Relaxed structures from a DFT study of CCC adsorbed on Ru(10-11)

They can include metastable forms and reference structures, such as a clean host or a free molecule. Learned potentials proposed many of the starting structures, and made any amorphous part.

A slab (C3Ru56), relaxed in rev-vdW-DF2 with the first 28 atoms held:
59
Lattice="9.7555 0 0 -4.8777 9.4871 0 0 0 20" pbc="T T F"
Ru 3.493 0 6
Ru 8.371 1.355 6
Ru 3.493 2.711 6
Ru -1.385 4.066 6
Ru 3.493 5.421 6
Ru -1.385 6.777 6
Ru 3.493 8.132 6
Ru 0.866 0 6.343
Ru 5.743 1.355 6.343
Ru 0.866 2.711 6.343
Ru 5.744 4.066 6.343
Ru 0.866 5.421 6.343
Ru 5.744 6.777 6.343
Ru 0.866 8.132 6.343
Ru 7.241 0 8.058
Ru 2.363 1.355 8.058
Ru 7.241 2.711 8.058
Ru 2.363 4.066 8.058
Ru -2.515 5.421 8.058
Ru 2.363 6.777 8.058
Ru -2.515 8.132 8.058
Ru 4.614 0 8.401
Ru -0.264 1.355 8.401
Ru 4.614 2.711 8.401
Ru -0.264 4.066 8.401
Ru 4.614 5.421 8.401
Ru -0.264 6.777 8.401
Ru 4.614 8.132 8.401
Ru 1.216 0.004 10.086
Ru 6.114 1.378 10.139
Ru 1.239 8.12 10.138
Ru 1.216 2.715 10.153
Ru 6.098 4.071 10.155
Ru 1.222 5.429 10.151
Ru 6.095 6.784 10.152
Ru 8.345 0.007 10.462
Ru 3.467 1.38 10.453
Ru 8.349 2.731 10.482
Ru 3.469 4.053 10.519
Ru -1.409 5.443 10.517
Ru 3.471 6.766 10.482
Ru -1.409 8.116 10.451
Ru 5.035 0.006 12.149
Ru 0.117 1.36 12.122
Ru 4.994 8.131 12.12
Ru 5.003 2.703 12.236
Ru 0.144 4.056 12.153
Ru 5.022 5.443 12.152
Ru 0.129 6.804 12.232
Ru 2.294 0.007 12.442
Ru 7.263 1.365 12.429
Ru 7.211 4.056 12.437
Ru 2.329 5.442 12.434
Ru 2.388 8.14 12.429
Ru 2.359 2.73 12.516
Ru -2.514 6.767 12.523
C 3.759 1.326 13.411
C -1.118 8.166 13.414
C 3.839 0.003 13.88

A slab (C3Ru56), relaxed in rev-vdW-DF2 with the first 28 atoms held:
59
Lattice="9.7555 0 0 -4.8777 9.4871 0 0 0 20" pbc="T T F"
Ru 3.493 0 6
Ru 8.371 1.355 6
Ru 3.493 2.711 6
Ru -1.385 4.066 6
Ru 3.493 5.421 6
Ru -1.385 6.777 6
Ru 3.493 8.132 6
Ru 0.866 0 6.343
Ru 5.743 1.355 6.343
Ru 0.866 2.711 6.343
Ru 5.744 4.066 6.343
Ru 0.866 5.421 6.343
Ru 5.744 6.777 6.343
Ru 0.866 8.132 6.343
Ru 7.241 0 8.058
Ru 2.363 1.355 8.058
Ru 7.241 2.711 8.058
Ru 2.363 4.066 8.058
Ru -2.515 5.421 8.058
Ru 2.363 6.777 8.058
Ru -2.515 8.132 8.058
Ru 4.614 0 8.401
Ru -0.264 1.355 8.401
Ru 4.614 2.711 8.401
Ru -0.264 4.066 8.401
Ru 4.614 5.421 8.401
Ru -0.264 6.777 8.401
Ru 4.614 8.132 8.401
Ru 1.22 0.008 10.146
Ru 6.101 1.366 10.13
Ru 6.104 4.063 10.131
Ru 1.218 5.426 10.149
Ru 1.244 2.715 10.157
Ru 6.078 6.779 10.153
Ru 1.204 8.141 10.153
Ru 8.352 0.018 10.495
Ru 3.467 1.339 10.466
Ru -1.385 2.715 10.484
Ru 3.47 4.09 10.466
Ru -1.406 5.415 10.495
Ru 3.459 6.788 10.491
Ru -1.42 8.13 10.489
Ru 4.997 0.002 12.142
Ru 4.998 2.714 12.12
Ru 4.995 5.426 12.142
Ru 0.119 6.785 12.144
Ru 4.996 8.137 12.143
Ru 0.144 1.375 12.208
Ru 0.148 4.064 12.205
Ru 2.362 5.485 12.435
Ru -2.556 6.781 12.421
Ru 2.323 8.136 12.423
Ru -2.516 9.443 12.43
Ru 7.204 1.301 12.496
Ru 2.492 2.716 12.495
Ru 7.21 4.128 12.49
C 8.23 2.706 13.504
C 1.096 2.748 13.839
C -0.231 2.715 13.935

A slab (C3Ru56), relaxed in rev-vdW-DF2 with the first 28 atoms held:
59
Lattice="9.7555 0 0 -4.8777 9.4871 0 0 0 20" pbc="T T F"
Ru 3.493 0 6
Ru 8.371 1.355 6
Ru 3.493 2.711 6
Ru -1.385 4.066 6
Ru 3.493 5.421 6
Ru -1.385 6.777 6
Ru 3.493 8.132 6
Ru 0.866 0 6.343
Ru 5.743 1.355 6.343
Ru 0.866 2.711 6.343
Ru 5.744 4.066 6.343
Ru 0.866 5.421 6.343
Ru 5.744 6.777 6.343
Ru 0.866 8.132 6.343
Ru 7.241 0 8.058
Ru 2.363 1.355 8.058
Ru 7.241 2.711 8.058
Ru 2.363 4.066 8.058
Ru -2.515 5.421 8.058
Ru 2.363 6.777 8.058
Ru -2.515 8.132 8.058
Ru 4.614 0 8.401
Ru -0.264 1.355 8.401
Ru 4.614 2.711 8.401
Ru -0.264 4.066 8.401
Ru 4.614 5.421 8.401
Ru -0.264 6.777 8.401
Ru 4.614 8.132 8.401
Ru 6.095 1.361 10.149
Ru 1.22 5.429 10.146
Ru 6.102 6.787 10.131
Ru -3.651 9.485 10.132
Ru 1.2 2.713 10.153
Ru 6.081 4.075 10.153
Ru 1.244 8.136 10.156
Ru 8.347 0.025 10.466
Ru 3.472 1.349 10.495
Ru 8.336 2.722 10.491
Ru 3.458 4.064 10.489
Ru -1.403 5.439 10.495
Ru 3.467 6.76 10.466
Ru -1.385 8.136 10.483
Ru 0.116 1.36 12.142
Ru 4.997 2.719 12.144
Ru 0.119 4.071 12.143
Ru 4.995 5.423 12.142
Ru 4.999 8.135 12.121
Ru 0.142 6.796 12.209
Ru 0.147 9.485 12.207
Ru 7.239 1.419 12.435
Ru 2.322 2.714 12.421
Ru 7.201 4.071 12.423
Ru 2.361 5.377 12.43
Ru 2.331 0.062 12.489
Ru -2.553 6.721 12.494
Ru 2.492 8.137 12.495
C -1.518 8.128 13.495
C 1.101 8.168 13.841
C -0.227 8.136 13.937

A slab (C3Ru56), relaxed in rev-vdW-DF2 with the first 28 atoms held:
59
Lattice="9.7555 0 0 -4.8777 9.4871 0 0 0 20" pbc="T T F"
Ru 3.493 0 6
Ru 8.371 1.355 6
Ru 3.493 2.711 6
Ru -1.385 4.066 6
Ru 3.493 5.421 6
Ru -1.385 6.777 6
Ru 3.493 8.132 6
Ru 0.866 0 6.343
Ru 5.743 1.355 6.343
Ru 0.866 2.711 6.343
Ru 5.744 4.066 6.343
Ru 0.866 5.421 6.343
Ru 5.744 6.777 6.343
Ru 0.866 8.132 6.343
Ru 7.241 0 8.058
Ru 2.363 1.355 8.058
Ru 7.241 2.711 8.058
Ru 2.363 4.066 8.058
Ru -2.515 5.421 8.058
Ru 2.363 6.777 8.058
Ru -2.515 8.132 8.058
Ru 4.614 0 8.401
Ru -0.264 1.355 8.401
Ru 4.614 2.711 8.401
Ru -0.264 4.066 8.401
Ru 4.614 5.421 8.401
Ru -0.264 6.777 8.401
Ru 4.614 8.132 8.401
Ru 1.248 2.691 10.147
Ru 6.096 4.074 10.143
Ru 1.257 5.451 10.133
Ru 6.093 6.779 10.149
Ru 1.229 8.136 10.134
Ru 1.217 0.007 10.165
Ru 6.074 1.364 10.156
Ru -1.414 5.442 10.44
Ru 3.493 6.809 10.444
Ru 8.334 0.005 10.493
Ru 3.467 1.352 10.498
Ru 8.343 2.706 10.458
Ru 3.465 4.063 10.491
Ru -1.414 8.128 10.505
Ru 0.1 4.061 12.037
Ru 5.001 0.015 12.147
Ru 0.108 1.339 12.139
Ru 5.006 5.435 12.141
Ru 5.022 8.113 12.146
Ru 5.002 2.721 12.156
Ru 0.12 6.792 12.194
Ru 2.329 0.013 12.442
Ru 7.212 1.355 12.421
Ru 2.342 8.141 12.421
Ru 7.221 4.052 12.477
Ru 2.409 5.434 12.51
Ru -2.495 6.778 12.533
Ru 2.319 2.718 12.554
C -1.042 5.42 13.403
C 1.325 4.25 13.763
C 0.148 4.946 13.93
